Relaxed structures from a DFT study of the etch step (*O)SiF3 + CF2(g) → SiF3-CF2-*O (CF2 inserting into the Si-O back bond; once the site has reacted with 1 HF) on α-quartz SiO2(0001) with 9.7 F per nm²

They can include metastable forms, forms that only their symmetry keeps from distorting, and reference structures, such as a clean host or a free molecule. Many lattices were held, and may come from another functional. Learned potentials proposed many of the starting structures, and made any amorphous part.

A slab (1 C, 17 F, 15 H, 70 O and 35 Si atoms), relaxed in r2SCAN+rVV10 with the first 56 atoms held:
138
Lattice="12.8783 0 0 -6.4392 11.153 0 0 0 25" pbc="T T F"
O 4.898 0.035 6
H 0.004 0.703 6.009
O 0.299 1.628 6
H 8.283 2.296 6.009
O 8.578 3.222 6
H 3.683 3.89 6.009
O 3.978 4.815 6
H -0.916 5.483 6.009
O -0.621 6.408 6
H 7.363 7.076 6.009
O 7.658 8.001 6
H 2.764 8.669 6.009
O 3.058 9.595 6
H -1.836 10.263 6.009
H 6.634 0.006 6.192
H 2.035 1.599 6.192
H 10.314 3.192 6.192
H 5.714 4.786 6.192
H 1.115 6.379 6.192
H -3.484 7.972 6.192
H 4.794 9.565 6.192
O 7.541 0.274 6.441
O 2.942 1.867 6.441
O -1.658 3.46 6.441
O 6.621 5.054 6.441
O 2.022 6.647 6.441
O -2.578 8.24 6.441
O 5.701 9.833 6.441
Si 4.106 0.968 7.098
Si -0.493 2.562 7.098
Si 7.786 4.155 7.098
Si 3.186 5.748 7.098
Si -1.413 7.342 7.098
Si 6.866 8.935 7.098
Si 2.267 10.528 7.098
O 9.677 0.514 7.697
O 5.077 2.107 7.697
O 0.478 3.7 7.697
O 8.757 5.293 7.697
O 4.157 6.887 7.697
O -0.442 8.48 7.697
O -5.042 10.073 7.697
O -0.869 1.538 8.291
O 7.41 3.131 8.291
O 2.81 4.724 8.291
O -1.789 6.317 8.291
O 6.49 7.911 8.291
O 1.891 9.504 8.291
O -2.709 11.097 8.291
Si 10.744 0.739 8.89
Si 6.144 2.333 8.89
Si 1.545 3.926 8.89
Si -3.054 5.519 8.89
Si 5.224 7.113 8.89
Si 0.625 8.706 8.89
Si -3.974 10.299 8.89
O 6.646 0.907 9.443
O 2.067 2.53 9.524
O 10.332 4.112 9.494
O 5.683 5.7 9.518
O 1.126 7.291 9.474
O -3.469 8.889 9.483
O 4.798 10.48 9.49
O 10.037 1.575 10.08
O 5.46 3.161 10.104
O 0.854 4.759 10.087
O 9.124 6.367 10.086
O 4.486 7.946 10.063
O -0.064 9.539 10.095
O -4.666 11.142 10.079
Si 1.74 1.471 10.707
Si 10.002 3.069 10.685
Si 5.388 4.655 10.719
Si 0.817 6.257 10.675
Si -3.772 7.866 10.7
Si 4.432 9.436 10.671
Si -0.122 11.049 10.655
O 4.851 0.181 11.259
O 0.263 1.734 11.297
O 8.54 3.351 11.299
O -0.644 6.49 11.3
O 2.96 9.733 11.267
O 3.936 4.869 11.398
O 7.666 8.178 11.355
O 7.392 0.15 11.833
O 1.915 6.472 11.84
O -2.64 8.045 11.834
O 2.794 1.609 11.934
O -1.785 3.236 11.866
O 6.506 4.878 11.866
O 5.491 9.586 11.871
Si 2.265 10.602 12.443
Si 4.144 0.935 12.494
Si -0.47 2.543 12.485
Si 7.806 4.162 12.491
Si 3.184 5.756 12.529
Si -1.364 7.32 12.484
Si 6.847 8.973 12.499
O 9.711 0.579 13.012
O 0.502 3.664 13.094
O 8.788 5.274 13.128
O 4.18 6.886 13.102
O -0.351 8.416 13.099
O -5.151 10.198 13.08
O 5.061 2.089 13.157
H -5.631 10.918 13.508
O -2.502 10.903 13.617
O -0.814 1.489 13.672
O 7.413 3.137 13.667
O -1.758 6.305 13.674
O 6.494 7.941 13.69
O 1.88 9.665 13.69
O 2.697 4.85 13.776
Si 10.787 0.672 14.204
Si -2.921 5.362 14.231
Si 5.302 7.04 14.249
Si 6.225 2.252 14.267
Si 0.735 8.704 14.251
Si 1.352 4.19 14.353
F -3.581 8.253 14.444
F 10.556 3.931 14.519
F 6.835 0.852 14.647
F 5.876 5.625 14.64
F 4.863 10.395 14.621
F 1.47 7.403 14.727
F 2.342 0.756 14.815
C -3.051 11.014 14.851
F 0.441 5.164 15.174
F 1.746 3.061 15.357
F 10.154 1.324 15.475
F 4.674 7.655 15.542
F -0.001 9.319 15.488
F 5.65 2.913 15.56
F 9.4 5.865 15.605
Si -3.678 9.357 15.557
F 4.293 0.426 15.712
F -5.158 9.504 16.045
F -2.781 8.923 16.761
